Relaxed point defects in Tl4P2O7 (P-3m1)

Each is one defect in a periodic cell, named by the atoms that it adds and removes. Nearby atoms may have rearranged, and its site needn't be the most stable one. Unless it was free, the lattice is the bulk crystal's, which may come from another functional.

O in place of one P atom (O43P11Tl24, charge -1), loosely relaxed in r2SCAN:
78
Lattice="8.717 5.0327 0 0 10.0655 0 0 0 14.8835" pbc="T T T"
Tl 0.001 3.112 0.508
Tl 6.026 3.481 0.503
Tl 2.724 8.496 0.527
P 2.914 5.039 1.611
P 5.812 10.055 1.611
O 1.718 4.182 1.998
O 4.247 4.432 2.031
O 2.762 6.493 2.038
O 7.002 9.203 2.033
O 4.476 9.459 2.037
O 0.014 10.061 2.018
O 5.955 11.519 1.996
O 0.011 1.356 2.511
O 1.218 9.365 2.527
O 7.555 14.416 2.506
Tl 6.075 6.559 3.158
Tl 0.011 7.004 3.155
Tl 2.658 11.589 3.158
Tl 0.008 3.686 4.262
Tl 3.191 8.224 4.272
Tl 5.529 13.248 4.26
O 3.002 3.574 5.401
O 1.601 5.687 5.402
O 4.13 5.838 5.419
O 7.447 5.767 5.449
O 0.008 8.594 5.448
O 5.726 8.604 5.419
O 7.123 10.712 5.401
O 4.595 10.872 5.402
O 1.278 10.797 5.454
P 2.908 5.031 5.826
P 0.003 10.063 5.838
P 5.814 10.066 5.825
Tl 2.884 1.673 7.033
Tl 5.826 6.7 7.038
Tl 8.709 11.764 7.03
O 2.891 5.02 7.432
O 5.814 10.085 7.432
O 8.713 15.091 7.46
Tl 0.006 3.321 7.859
Tl 2.874 8.408 7.859
Tl 5.845 13.435 7.861
P 2.897 5.033 9.047
P 5.806 10.07 9.046
P 8.711 5.034 9.078
O 1.646 4.281 9.467
O 4.18 4.327 9.459
O 7.439 4.3 9.474
O 2.865 6.497 9.451
O 8.709 6.503 9.468
O 1.267 9.333 9.478
O 7.057 9.311 9.457
O 4.523 9.366 9.451
O 5.831 11.53 9.468
Tl 3.138 1.815 10.62
Tl 5.574 6.85 10.601
Tl 8.71 11.476 10.619
Tl 6.039 3.498 11.72
Tl 8.712 8.117 11.72
Tl 2.655 8.532 11.728
O 7.44 5.771 12.421
O 1.265 0.733 12.52
O 0.001 8.603 12.505
O 4.235 5.641 12.817
O 1.708 5.867 12.849
O 5.949 8.614 12.813
O 2.782 3.568 12.871
O 4.492 10.692 12.852
O 7.019 10.908 12.871
P 8.69 5.045 13.01
P 2.913 5.032 13.261
P 5.817 10.062 13.261
Tl 5.931 6.643 14.344
Tl 0.007 6.862 14.375
Tl 2.779 11.663 14.377
O 8.618 5.073 14.518
O 2.944 5.067 14.877
O 5.804 10.013 14.876

O in place of one P atom (O43P11Tl24, charge -3), loosely relaxed in r2SCAN:
78
Lattice="8.717 5.0327 0 0 10.0655 0 0 0 14.8835" pbc="T T T"
Tl 6.199 3.763 0.326
Tl 8.555 7.825 0.366
Tl 2.802 8.43 0.735
P 2.885 4.894 1.446
P 5.911 10.142 1.441
O 6.031 11.646 1.549
O 1.623 4.067 1.571
O 4.15 4.14 1.812
O 7.16 9.389 1.865
O 2.773 6.249 2.106
O 4.649 9.597 2.069
O 6.885 4.734 2.439
O 8.116 6.74 2.488
O 8.201 5.302 2.645
O 1.861 8.979 2.673
Tl 0.101 7.489 3.044
Tl 2.322 11.259 3
Tl 5.691 6.829 3.215
Tl 0.076 3.934 3.94
Tl 5.346 13.09 3.908
Tl 3.115 8.267 4.509
O 2.796 3.573 5.33
O 1.213 0.779 5.37
O 4.554 10.623 5.359
O 1.78 5.89 5.458
O 0.015 8.618 5.474
O 7.063 10.926 5.47
O 6.096 8.612 5.632
O 4.295 5.563 5.687
O 7.408 5.739 5.71
P 0.015 0.011 5.901
P 2.916 4.976 5.889
P 5.874 10.087 5.889
Tl 2.907 11.724 6.896
Tl 0.04 6.732 7.009
Tl 5.817 6.735 7.164
O 2.69 4.783 7.487
O 0.323 10.018 7.505
O 5.727 10.277 7.495
Tl 0.069 3.325 7.82
Tl 5.834 13.374 7.776
Tl 2.895 8.45 7.955
P 2.892 4.953 9.085
P 0.045 10.061 9.104
P 5.843 10.112 9.099
O 4.192 4.246 9.425
O 7.448 4.315 9.361
O 2.934 6.438 9.395
O 7.128 9.359 9.392
O 8.71 6.5 9.476
O 4.603 9.343 9.527
O 1.659 4.265 9.64
O 5.852 11.544 9.599
O 1.254 9.331 9.664
Tl 0.05 6.455 10.644
Tl 5.627 6.816 10.557
Tl 3.141 11.833 10.651
Tl 6.09 13.559 11.748
Tl 0.016 3.048 11.789
Tl 2.681 8.517 11.888
O 4.158 5.644 12.571
O 7.511 5.726 12.606
O 0.06 8.566 12.646
O 5.905 8.668 12.56
O 1.327 10.752 12.658
O 1.629 5.707 12.757
O 4.582 10.825 12.778
O 2.862 3.499 12.924
O 7.111 10.869 12.901
P 2.912 4.998 13.164
P 0.045 10.031 13.177
P 5.847 10.069 13.158
Tl 5.638 6.806 14.264
Tl 0.098 6.763 14.479
Tl 2.904 11.617 14.488
O 3.082 5.265 14.743
O 5.743 9.768 14.737
O 0.029 10.032 14.699

O in place of one P atom (O43P11Tl24, charge -2, atomic moments summing to 0.9 μB), loosely relaxed in r2SCAN:
78
Lattice="8.717 5.0327 0 0 10.0655 0 0 0 14.8835" pbc="T T T"
Tl 6.034 3.529 0.205
Tl 8.67 8.094 0.279
Tl 2.826 8.398 0.748
P 2.954 4.915 1.479
P 5.911 10.07 1.471
O 5.878 11.579 1.626
O 4.137 3.996 1.74
O 1.613 4.234 1.686
O 7.257 9.455 1.813
O 3.059 6.249 2.187
O 4.751 9.377 2.155
O 6.954 4.751 2.322
O 8.115 6.698 2.378
O 8.136 5.356 2.629
O 1.777 8.991 2.661
Tl 2.393 11.254 2.988
Tl 0.077 7.415 3.059
Tl 5.589 6.885 3.345
Tl 5.316 13.051 3.947
Tl 0.092 3.945 4.022
Tl 2.998 8.313 4.558
O 1.201 0.805 5.326
O 2.837 3.596 5.295
O 4.565 10.662 5.306
O 1.751 5.877 5.412
O 0.09 8.61 5.492
O 7.077 10.899 5.494
O 6.046 8.605 5.595
O 4.271 5.633 5.685
O 7.4 5.68 5.672
P 2.911 4.999 5.866
P 0.033 10.078 5.892
P 5.856 10.083 5.87
Tl 2.902 11.739 6.887
Tl 0.052 6.726 7.049
Tl 5.854 6.736 7.192
O 2.657 4.8 7.456
O 0.351 10.091 7.49
O 5.647 10.241 7.47
Tl 5.827 13.374 7.718
Tl 0.077 3.318 7.814
Tl 2.909 8.466 7.969
P 2.887 4.955 9.056
P 0.052 10.071 9.087
P 5.828 10.123 9.075
O 7.451 4.317 9.305
O 7.122 9.378 9.35
O 4.187 4.239 9.375
O 2.933 6.437 9.379
O 8.712 6.501 9.491
O 5.849 11.566 9.543
O 1.656 4.267 9.619
O 1.252 9.326 9.646
O 4.599 9.366 9.553
Tl 5.551 6.875 10.589
Tl 0.06 6.389 10.661
Tl 3.205 11.855 10.662
Tl 6.148 13.61 11.621
Tl 0.025 2.986 11.711
Tl 2.641 8.538 11.889
O 4.189 5.628 12.624
O 7.492 5.735 12.57
O 5.931 8.642 12.604
O 0.04 8.579 12.688
O 1.303 10.761 12.688
O 1.652 5.728 12.779
O 4.579 10.791 12.795
O 2.861 3.508 13.015
O 7.104 10.854 12.996
P 2.927 5.012 13.208
P 5.84 10.039 13.2
P 0.01 10.053 13.202
Tl 5.786 6.718 14.304
Tl 0.131 6.817 14.478
Tl 2.869 11.55 14.479
O 8.657 5.063 14.717
O 3.059 5.329 14.79
O 5.668 9.732 14.779

Tl in place of one O atom (O41P12Tl25, charge +1), loosely relaxed in r2SCAN:
78
Lattice="8.717 5.0327 0 0 10.0655 0 0 0 14.8835" pbc="T T T"
Tl 0.005 3.337 0.324
Tl 5.756 3.34 0.311
Tl 2.882 8.471 0.375
P 5.958 9.985 1.31
P 2.801 4.974 1.551
P 8.698 5.13 1.571
O 7.42 4.351 1.862
O 2.869 6.463 1.878
O 4.731 9.254 1.938
O 5.959 11.433 1.891
O 4.081 4.251 1.97
O 1.227 9.406 2.028
O 1.53 4.32 2.064
O 8.638 6.564 2.068
Tl 3.55 11.471 2.781
Tl 5.567 6.292 3.005
Tl 0.33 7.007 3.026
Tl 7.441 9.051 3.634
Tl 1.216 2.637 4.332
Tl 3.01 8.465 4.498
Tl 5.953 13.333 4.466
O 4.167 5.981 5.33
O 8.556 13.534 5.34
O 1.659 5.608 5.42
O 4.364 10.896 5.421
O 6.882 10.908 5.406
O 7.593 5.812 5.451
O 5.622 8.72 5.485
O 3.275 3.652 5.7
O 1.383 10.447 5.735
P 3.024 5.139 5.894
P 5.624 10.191 5.894
P 8.69 14.94 5.922
Tl 0.007 6.64 7.003
Tl 5.845 6.714 7.023
Tl 2.91 1.702 7.244
O 3.097 5.427 7.484
O 5.618 10.272 7.476
O 8.477 14.714 7.507
Tl 8.681 8.4 7.674
Tl 5.838 3.387 7.976
Tl 2.874 8.355 7.958
P 8.647 4.999 9.096
P 2.889 5.114 9.076
P 5.777 10.097 9.094
O 1.571 4.381 9.24
O 8.627 6.508 9.251
O 7.064 9.328 9.328
O 4.093 4.285 9.496
O 4.533 9.341 9.52
O 1.252 9.404 9.511
O 5.82 11.532 9.586
O 7.43 4.307 9.687
O 2.883 6.517 9.662
Tl 2.979 11.692 10.54
Tl 5.719 6.888 10.592
Tl 8.519 11.724 10.611
Tl 0.1 3.29 11.556
Tl 5.721 3.564 11.76
Tl 2.681 8.349 11.769
O 4.506 10.816 12.504
O 2.754 3.651 12.649
O 1.119 0.826 12.658
O 5.8 8.622 12.742
O 7.045 10.825 12.789
O 7.315 5.717 12.896
O 1.599 5.901 12.86
O 4.13 5.757 12.955
O 0 8.637 12.954
P 5.731 10.108 13.062
P 2.81 5.057 13.225
P 8.658 5.094 13.244
Tl 2.868 1.697 14.195
Tl 5.762 6.808 14.434
Tl 8.635 11.736 14.447
O 5.432 10.236 14.652
O 0.142 0.254 14.849
O 2.708 4.8 14.83

Tl in place of one O atom (O41P12Tl25, charge +3), loosely relaxed in r2SCAN:
78
Lattice="8.717 5.0327 0 0 10.0655 0 0 0 14.8835" pbc="T T T"
O 8.693 5.38 0.131
O 6.086 9.908 0.05
Tl 5.918 3.577 0.279
Tl 2.733 8.394 0.254
Tl 0.158 3.213 0.4
P 5.569 10.236 1.459
P 2.832 5.028 1.552
P 8.711 5.124 1.742
O 4.165 4.371 1.916
O 2.829 6.513 1.909
O 4.398 9.431 1.902
O 5.716 11.66 1.869
O 1.184 9.247 2.027
O 7.376 4.478 2.087
O 1.651 4.277 2.154
O 0.158 1.498 2.305
Tl 3.107 2.057 3.074
Tl 5.421 6.397 3.102
Tl 0.456 6.896 3.11
Tl 7.226 9.275 3.287
Tl 2.897 8.778 4.395
Tl 6.115 13.407 4.373
Tl 0.393 2.822 4.75
O 5.73 8.661 5.23
O 6.95 10.821 5.217
O 4.186 5.497 5.255
O 1.653 5.793 5.326
O 0.033 8.606 5.336
O 2.665 3.478 5.499
O 7.441 5.747 5.479
O 1.229 0.763 5.574
O 4.433 10.807 5.583
P 2.855 4.982 5.775
P 5.74 10.082 5.818
P 8.677 15.041 5.912
Tl 5.666 6.681 6.966
Tl 8.713 11.681 6.972
Tl 2.931 11.744 7.312
O 2.954 5.143 7.374
O 6.019 9.95 7.373
O 8.643 14.856 7.491
Tl 2.808 8.333 7.884
Tl 8.628 8.35 7.881
Tl 5.852 13.433 7.891
P 2.867 5.016 8.998
P 5.83 10.005 9.008
P 8.677 15.053 9.122
O 1.55 4.332 9.328
O 4.586 9.207 9.339
O 4.08 4.201 9.419
O 8.664 6.48 9.396
O 5.723 11.469 9.384
O 2.915 6.458 9.483
O 1.246 9.334 9.548
O 7.114 9.344 9.497
O 7.415 4.282 9.583
Tl 5.522 6.816 10.575
Tl 8.692 11.463 10.568
Tl 3.168 11.868 10.668
Tl 0.002 3.052 11.653
Tl 6.045 3.567 11.733
Tl 2.592 8.476 11.701
O 2.81 3.579 12.758
O 1.652 5.853 12.783
O 5.909 8.587 12.781
O 7.114 10.826 12.803
O 1.256 0.778 12.916
O 7.437 5.767 12.901
O 4.183 5.699 12.982
O 4.577 10.747 12.995
P 2.848 5.026 13.223
O 0.033 8.648 13.155
P 5.89 10.038 13.173
P 8.714 5.11 13.409
Tl 2.934 1.763 14.422
Tl 5.771 6.799 14.469
Tl 8.711 11.635 14.489
O 2.635 4.888 14.854

Tl in place of one O atom (O41P12Tl25, charge -1), loosely relaxed in r2SCAN:
78
Lattice="8.717 5.0327 0 0 10.0655 0 0 0 14.8835" pbc="T T T"
O 2.681 4.705 0.027
O 5.997 10.462 0.007
Tl 2.393 8.653 0.41
Tl 5.756 3.45 0.673
Tl 8.633 8.439 0.655
P 2.763 5.035 1.623
P 5.72 10.205 1.592
O 2.578 6.522 1.833
O 4.321 9.664 1.774
O 4.121 4.52 2.084
P 8.627 5.093 2.128
O 6.809 9.243 2.05
O 1.612 4.219 2.197
O 5.884 11.597 2.19
O 1.243 9.436 2.538
O 7.409 14.332 2.634
O 8.608 6.558 2.656
Tl 2.828 11.645 3.194
Tl 8.545 11.839 3.161
Tl 5.896 6.789 3.255
Tl 2.856 8.247 4.283
Tl 5.646 3.379 4.411
Tl 0.105 3.481 4.404
O 0.159 8.561 5.274
O 1.213 0.815 5.373
O 1.739 5.864 5.361
O 4.474 10.618 5.365
O 4.263 5.653 5.452
O 5.953 8.552 5.461
O 6.992 10.859 5.523
O 2.812 3.586 5.615
O 7.411 5.58 5.63
P 0.064 9.985 5.811
P 2.929 5.073 5.886
P 5.778 10.01 5.856
Tl 0.042 6.748 6.99
Tl 2.888 11.62 7.03
Tl 5.812 6.704 7.11
O 0.333 9.749 7.385
O 2.874 5.308 7.486
O 5.616 9.998 7.474
Tl 0.034 3.416 7.742
Tl 5.807 13.307 7.766
Tl 2.928 8.355 8.03
P 0.025 10.026 8.957
O 0.058 1.468 9.132
P 2.933 5.017 9.08
P 5.823 10.027 9.082
O 7.379 4.368 9.211
O 1.724 4.16 9.403
O 4.257 4.332 9.374
O 7.066 9.209 9.392
O 5.955 11.495 9.454
O 1.191 9.294 9.607
O 4.552 9.395 9.628
O 2.854 6.415 9.675
Tl 0.198 6.672 10.527
Tl 2.943 11.694 10.512
Tl 5.821 6.529 10.558
O 7.988 5.583 11.576
Tl 8.656 8.336 11.586
Tl 5.931 13.307 11.621
Tl 3.161 8.328 11.895
O 0.249 8.41 12.43
O 1.658 10.534 12.455
P 0.226 9.952 12.559
O 2.675 3.48 12.749
O 7.054 11.035 12.724
O 4.555 10.694 12.848
O 1.758 5.836 12.863
O 4.266 5.413 13.047
O 6.146 8.71 13.045
P 2.866 4.889 13.294
P 5.92 10.188 13.284
Tl 2.84 1.641 14.341
Tl 0.019 6.769 14.336
Tl 7.686 5.662 14.645
Tl 5.081 7.127 14.706

Tl in place of one O atom (O41P12Tl25, charge -3), relaxed in r2SCAN:
78
Lattice="8.717 5.0327 0 0 10.0655 0 0 0 14.8835" pbc="T T T"
O 5.843 10.017 0.003
Tl 8.661 9.004 0.194
Tl 2.297 9.309 0.171
Tl 5.912 3.82 0.262
P 2.899 5.031 1.638
P 5.819 10.126 1.645
O 1.825 4.01 1.984
O 4.297 4.571 2.03
O 5.954 11.6 1.964
O 2.596 6.443 2.068
O 7.02 9.295 2.088
O 4.506 9.501 2.063
P 8.666 5.027 2.2
O 1.235 9.212 2.48
O 7.412 14.233 2.543
Tl 8.674 11.847 3.029
O 8.715 6.303 3.067
Tl 6.043 6.63 3.295
Tl 2.725 11.582 3.268
Tl 3.046 8.165 4.093
Tl 0.052 3.611 4.206
Tl 5.686 13.217 4.185
O 0.001 8.531 5.209
O 1.795 5.762 5.298
O 6.982 10.759 5.25
O 2.87 3.471 5.392
O 4.469 10.558 5.506
O 4.302 5.551 5.607
O 5.935 8.489 5.645
O 1.322 10.672 5.584
O 7.488 5.686 5.678
P 2.944 4.924 5.833
P 0.041 9.907 5.854
P 5.827 9.985 5.864
Tl 0.012 6.629 6.851
Tl 2.926 11.676 7.102
Tl 5.846 6.593 7.24
O 2.682 4.871 7.431
O 0.111 9.49 7.42
O 6.017 10.264 7.453
Tl 0.034 3.319 7.79
Tl 2.886 8.288 7.79
Tl 5.865 13.281 7.852
P 2.865 4.942 9.039
P 0.041 9.853 8.999
O 0 1.292 9.124
P 5.855 10.022 9.051
O 4.511 9.368 9.296
O 4.213 4.328 9.371
O 2.78 6.41 9.411
O 7.027 9.136 9.441
O 7.499 14.161 9.445
O 1.32 9.218 9.526
O 1.688 4.13 9.551
O 5.945 11.432 9.604
Tl 3.041 1.796 10.731
Tl 0.045 6.555 10.658
Tl 5.509 6.763 10.742
Tl 8.615 8.229 11.707
Tl 6.008 13.44 11.705
O 7.601 5.703 11.78
Tl 2.792 8.545 11.753
O 1.382 10.681 12.299
O 0.009 8.564 12.45
P 8.705 5.076 12.656
O 4.295 5.457 12.848
O 1.803 5.922 12.785
O 6.049 8.732 12.771
O 2.629 3.536 12.925
O 4.565 10.78 12.863
O 7.088 11.047 12.93
P 2.91 4.989 13.253
P 5.902 10.166 13.256
Tl 0.406 6.956 14.567
Tl 4.882 7.303 14.72
Tl 3.497 12.039 14.774
O 2.909 5.106 14.881
Tl 7.84 6.15 14.864

Tl in place of one O atom (O41P12Tl25, charge +2, atomic moments summing to 0.7 μB), loosely relaxed in r2SCAN:
78
Lattice="8.717 5.0327 0 0 10.0655 0 0 0 14.8835" pbc="T T T"
O 8.69 5.36 0.076
Tl 5.843 3.589 0.244
Tl 2.714 8.406 0.261
Tl 0.133 3.228 0.419
P 5.545 10.236 1.433
P 2.821 5.041 1.543
P 8.675 5.111 1.686
O 5.61 11.703 1.784
O 4.152 4.387 1.917
O 2.822 6.526 1.897
O 4.3 9.505 1.869
O 7.329 4.485 2.025
O 1.128 9.222 1.999
O 1.637 4.29 2.132
O 0.132 1.486 2.237
Tl 3.212 2.039 3.054
Tl 5.472 6.415 3.076
Tl 0.477 6.899 3.14
Tl 7.278 9.319 3.292
Tl 2.968 8.736 4.415
Tl 6.116 13.408 4.401
Tl 0.628 2.714 4.686
O 4.244 5.68 5.281
O 5.746 8.665 5.296
O 6.916 10.873 5.303
O 1.699 5.685 5.359
O 8.685 13.532 5.367
O 7.559 5.73 5.473
O 2.994 3.513 5.628
O 4.403 10.778 5.606
O 1.359 10.574 5.709
P 2.983 5.025 5.833
P 5.727 10.088 5.869
P 0.006 9.906 5.951
Tl 0.027 6.581 7.003
Tl 5.793 6.698 6.987
Tl 2.931 11.736 7.343
O 3.07 5.3 7.426
O 5.977 9.962 7.432
O 8.554 14.739 7.529
Tl 2.858 8.317 7.903
Tl 8.639 8.343 7.854
Tl 5.865 13.412 7.914
P 2.913 5.05 9.03
P 5.83 10.008 9.068
P 8.675 15.007 9.143
O 1.59 4.349 9.279
O 4.116 4.215 9.446
O 8.663 6.442 9.37
O 4.588 9.21 9.411
O 5.726 11.473 9.443
O 1.263 9.311 9.544
O 7.12 9.348 9.53
O 2.942 6.466 9.589
O 7.434 14.304 9.663
Tl 3.096 1.794 10.633
Tl 5.555 6.79 10.576
Tl 8.697 11.496 10.571
Tl 8.665 8.111 11.639
Tl 5.978 3.511 11.743
Tl 2.635 8.474 11.717
O 2.788 3.609 12.731
O 5.859 8.629 12.703
O 1.219 0.755 12.846
O 1.594 5.857 12.798
O 4.486 10.77 12.844
O 7.027 10.885 12.763
O 7.403 5.794 12.87
O 4.129 5.753 12.952
P 5.803 10.078 13.124
O 8.672 13.676 13.097
P 2.813 5.05 13.212
P 8.673 5.105 13.354
Tl 2.884 1.754 14.372
Tl 5.758 6.847 14.431
Tl 8.634 11.653 14.477
O 2.641 4.896 14.842
O 5.888 9.966 14.808

Tl in place of one O atom (O41P12Tl25, charge -2, atomic moments summing to 0.5 μB), loosely relaxed in r2SCAN:
78
Lattice="8.717 5.0327 0 0 10.0655 0 0 0 14.8835" pbc="T T T"
O 5.741 10.495 0
Tl 8.586 8.865 0.183
Tl 2.468 8.674 0.382
Tl 5.804 3.529 0.564
P 2.808 4.996 1.585
P 5.657 10.181 1.597
O 2.482 6.461 1.792
O 6.754 9.169 1.897
O 4.268 9.647 1.891
O 1.692 4.057 2.017
O 4.166 4.58 2.141
P 8.618 4.983 2.231
O 5.897 11.544 2.218
O 1.243 9.274 2.52
O 7.422 14.103 2.567
O 8.553 6.288 3.043
Tl 8.541 11.769 3.126
Tl 5.928 6.778 3.205
Tl 2.764 11.599 3.196
Tl 0.128 3.52 4.235
Tl 5.609 3.31 4.329
Tl 2.875 8.193 4.25
O 1.756 5.819 5.332
O 0.203 8.539 5.288
O 4.281 5.617 5.436
O 5.993 8.533 5.404
O 4.487 10.583 5.356
O 1.257 0.784 5.483
O 6.997 10.851 5.559
O 2.827 3.554 5.659
O 7.444 5.528 5.743
P 5.792 9.975 5.842
P 2.947 5.048 5.879
P 0.102 9.941 5.874
Tl 0.073 6.699 7.007
Tl 5.808 6.691 7.114
Tl 2.947 11.593 7.076
O 0.37 9.642 7.447
O 2.889 5.345 7.472
O 5.601 9.888 7.455
Tl 0.038 3.32 7.67
Tl 5.85 13.329 7.73
Tl 2.941 8.338 8.071
P 0.05 9.973 9.006
P 2.921 4.991 9.054
P 5.86 9.997 9.056
O 0.153 1.413 9.161
O 1.717 4.114 9.326
O 4.247 4.309 9.339
O 7.378 4.376 9.251
O 7.101 9.175 9.353
O 6.021 11.472 9.373
O 2.826 6.364 9.7
O 1.17 9.198 9.686
O 4.598 9.394 9.652
Tl 3.049 11.798 10.549
Tl 5.629 6.62 10.642
Tl 0.206 6.625 10.656
Tl 8.626 8.238 11.534
Tl 6.026 13.436 11.616
O 7.809 5.65 11.698
Tl 3.031 8.477 11.902
O 1.547 10.651 12.383
O 0.155 8.515 12.482
P 0.129 10.057 12.64
O 2.629 3.603 12.688
O 4.491 10.73 12.752
O 6.984 11.136 12.819
O 4.286 5.502 12.875
O 1.79 5.985 12.997
O 6.108 8.781 13.036
P 2.907 4.988 13.256
P 5.835 10.254 13.278
Tl 2.762 1.71 14.337
Tl 8.682 11.948 14.485
Tl 5.157 7.121 14.704
O 2.965 4.728 14.863
Tl 7.925 5.935 14.86

Tl in place of one O atom (O41P12Tl25, charge -4, atomic moments summing to 0.5 μB), relaxed in r2SCAN:
78
Lattice="8.717 5.0327 0 0 10.0655 0 0 0 14.8835" pbc="T T T"
O 5.898 10.059 0.007
Tl 2.311 9.478 0.138
Tl 6.168 3.752 0.198
Tl 0.046 4.105 0.158
P 2.951 5.02 1.633
P 5.84 10.086 1.651
O 1.881 3.988 1.97
O 4.344 4.56 2.031
O 4.565 9.37 2.04
O 5.876 11.549 2.035
O 2.634 6.423 2.09
O 7.082 9.312 2.079
P 8.681 5.036 2.188
O 1.226 9.186 2.484
O 7.41 14.277 2.575
Tl 8.684 11.844 2.996
O 0.056 1.286 3.052
Tl 6.004 6.588 3.146
Tl 2.726 11.582 3.215
Tl 3.058 8.164 4.067
Tl 0.003 3.584 4.185
Tl 5.666 13.209 4.157
O 0.006 8.52 5.205
O 6.968 10.758 5.224
O 1.793 5.744 5.269
O 2.861 3.454 5.443
O 4.461 10.553 5.537
O 4.295 5.535 5.593
O 5.932 8.49 5.64
O 1.319 10.657 5.62
O 7.487 5.674 5.667
P 2.935 4.918 5.835
P 0.033 9.891 5.859
P 5.827 9.984 5.861
Tl 0.015 6.61 6.828
Tl 2.918 11.66 7.134
Tl 5.84 6.586 7.213
O 2.662 4.945 7.434
O 0.067 9.457 7.423
O 6.065 10.26 7.445
Tl 0.027 3.31 7.805
Tl 2.866 8.25 7.819
Tl 5.866 13.276 7.84
P 2.863 4.931 9.044
P 0.018 9.834 9.001
P 5.859 10.023 9.038
O 8.684 6.307 9.112
O 4.217 4.312 9.334
O 4.51 9.372 9.251
O 1.695 4.097 9.536
O 2.779 6.386 9.464
O 7.022 9.137 9.453
O 1.306 9.217 9.523
O 7.481 14.144 9.461
O 5.936 11.432 9.593
Tl 8.709 11.54 10.714
Tl 5.495 6.823 10.753
Tl 3.045 11.775 10.783
Tl 5.948 13.479 11.702
O 7.543 5.706 11.795
Tl 8.639 8.205 11.776
Tl 2.727 8.447 11.873
O 1.326 10.676 12.288
O 8.663 13.593 12.427
P 8.65 5.074 12.674
O 4.253 5.486 12.786
O 1.756 5.921 12.8
O 6.023 8.707 12.785
O 2.613 3.549 12.936
O 4.565 10.771 12.884
O 7.096 10.999 12.878
P 2.888 5.009 13.246
P 5.904 10.149 13.253
Tl 0.328 7.189 14.635
Tl 4.832 7.307 14.738
Tl 3.628 2.105 14.833
O 2.959 5.132 14.877
Tl 7.864 6.299 14.871

P in place of one O atom (O41P13Tl24, charge +1), relaxed in r2SCAN:
78
Lattice="8.717 5.0327 0 0 10.0655 0 0 0 14.8835" pbc="T T T"
Tl 5.649 3.626 0.092
O 2.434 5.099 0.104
Tl 2.908 8.375 0.452
Tl 8.715 8.56 0.636
P 5.654 10.476 1.494
P 8.643 15.004 1.538
P 2.799 5.106 1.693
O 5.041 11.844 1.658
O 4.277 4.829 1.826
O 7.303 4.305 1.857
O 4.79 9.305 1.917
O 0.059 1.338 2.005
O 1.057 9.077 2.124
O 2.422 6.528 2.16
O 1.886 4.049 2.274
P 7.353 10.147 2.761
Tl 0.202 7.131 3.061
Tl 2.588 1.577 3.172
Tl 6.049 6.446 3.226
Tl 5.581 13.095 4.275
Tl 3.347 8.369 4.408
Tl 0.149 3.369 4.627
O 0.129 8.423 5.186
O 7.5 5.545 5.345
O 1.634 5.614 5.308
O 4.172 5.792 5.372
O 1.33 10.644 5.435
O 3.059 3.522 5.516
O 5.848 8.526 5.456
O 4.681 10.773 5.471
P 0.064 9.864 5.735
P 2.944 5.011 5.817
O 7.183 10.637 5.888
P 5.851 9.948 6.007
Tl 5.893 6.559 7.046
Tl 0.212 6.686 7.096
Tl 2.91 11.651 7.091
O 0.014 9.674 7.344
O 2.869 5.183 7.429
O 5.519 9.746 7.582
Tl 5.873 13.308 7.745
Tl 0.034 3.356 7.894
Tl 3.007 8.291 7.978
P 8.713 14.955 8.965
P 2.957 4.983 9.052
O 8.594 6.375 9.24
P 5.785 9.977 9.163
O 4.182 4.127 9.321
O 5.893 11.471 9.403
O 7.493 14.176 9.434
O 1.659 4.301 9.463
O 7.063 9.222 9.513
O 1.311 9.341 9.466
O 3.08 6.4 9.592
O 4.544 9.351 9.783
Tl 8.537 11.792 10.504
Tl 2.886 11.487 10.616
Tl 5.977 6.879 10.69
Tl 5.617 3.489 11.57
Tl 0.243 3.508 11.777
Tl 2.806 8.173 11.771
O 6.978 10.906 12.636
O 8.678 13.701 12.694
O 1.16 0.833 12.75
O 1.599 5.829 12.783
O 5.732 8.707 12.893
O 2.901 3.677 12.95
O 7.354 5.777 13.009
O 4.457 10.907 12.969
P 8.675 5.063 13.208
O 4.095 5.897 13.221
P 5.768 10.19 13.208
P 2.805 5.126 13.398
Tl 8.577 11.846 14.32
Tl 2.703 1.738 14.502
Tl 5.892 6.951 14.613
O 0.19 9.926 14.844
O 6.07 10.259 14.848

P in place of one O atom (O41P13Tl24, charge +3), loosely relaxed in r2SCAN:
78
Lattice="8.717 5.0327 0 0 10.0655 0 0 0 14.8835" pbc="T T T"
O 5.412 9.968 0.092
O 8.624 15.037 0.107
Tl 5.85 3.527 0.226
Tl 0.061 3.403 0.313
Tl 2.716 8.599 0.501
P 6.29 10.351 1.404
P 2.872 5.098 1.559
P 8.573 5.173 1.713
O 5.805 11.707 1.899
O 4.184 4.418 2.046
O 2.889 6.56 1.979
O 8.682 6.655 2.008
O 1.65 4.347 2.055
O 7.203 4.606 2.127
O 1.019 9.372 2.23
O 5.388 9.315 2.506
Tl 5.416 6.086 3.089
Tl 3.347 11.979 3.08
Tl 0.301 6.444 3.168
P 6.332 8.495 3.504
Tl 0.517 3 4.408
Tl 2.524 8.663 4.377
Tl 6.285 13.25 4.412
O 5.656 8.706 4.974
O 4.29 5.663 5.202
O 1.739 5.734 5.324
O 7.471 5.735 5.309
O 7.078 10.738 5.422
O 2.977 3.521 5.502
O -0.001 8.564 5.496
O 1.285 10.718 5.542
O 4.529 10.896 5.493
P 3.013 5.018 5.75
P 5.767 10.126 5.815
P 8.678 5.011 5.892
Tl 5.81 6.564 7.039
Tl 0.112 6.597 7.1
Tl 2.878 1.685 7.233
O 3.145 5.262 7.344
O 5.771 9.573 7.273
O 8.492 5.084 7.48
Tl 2.884 8.345 7.842
Tl 8.647 8.251 7.835
Tl 5.87 13.446 7.832
P 2.944 5.049 8.949
P 5.774 9.921 8.957
P 8.662 5.004 9.116
O 5.648 11.415 9.092
O 1.648 4.3 9.197
O 4.172 4.274 9.407
O 1.194 9.223 9.404
O 4.564 9.151 9.431
O 7.099 9.347 9.399
O 0.046 1.425 9.543
O 2.896 6.47 9.493
O 7.379 4.32 9.556
Tl 2.955 2.012 10.615
Tl 0.255 6.483 10.597
Tl 5.49 6.66 10.651
Tl 8.446 8.167 11.698
Tl 2.757 8.737 11.698
Tl 6.093 13.381 11.674
O 2.841 3.657 12.771
O 4.443 10.776 12.829
O 4.218 5.79 12.896
O 1.681 5.925 12.859
O 5.834 8.648 12.872
O 8.578 13.727 12.881
O 1.221 0.761 12.991
O 7.409 5.914 12.987
P 2.906 5.103 13.217
O 6.962 10.906 13.151
P 5.701 10.089 13.327
P 8.639 5.103 13.367
Tl 2.911 1.803 14.42
Tl 0.057 6.814 14.473
Tl 5.712 6.853 14.507
O 2.878 4.988 14.867
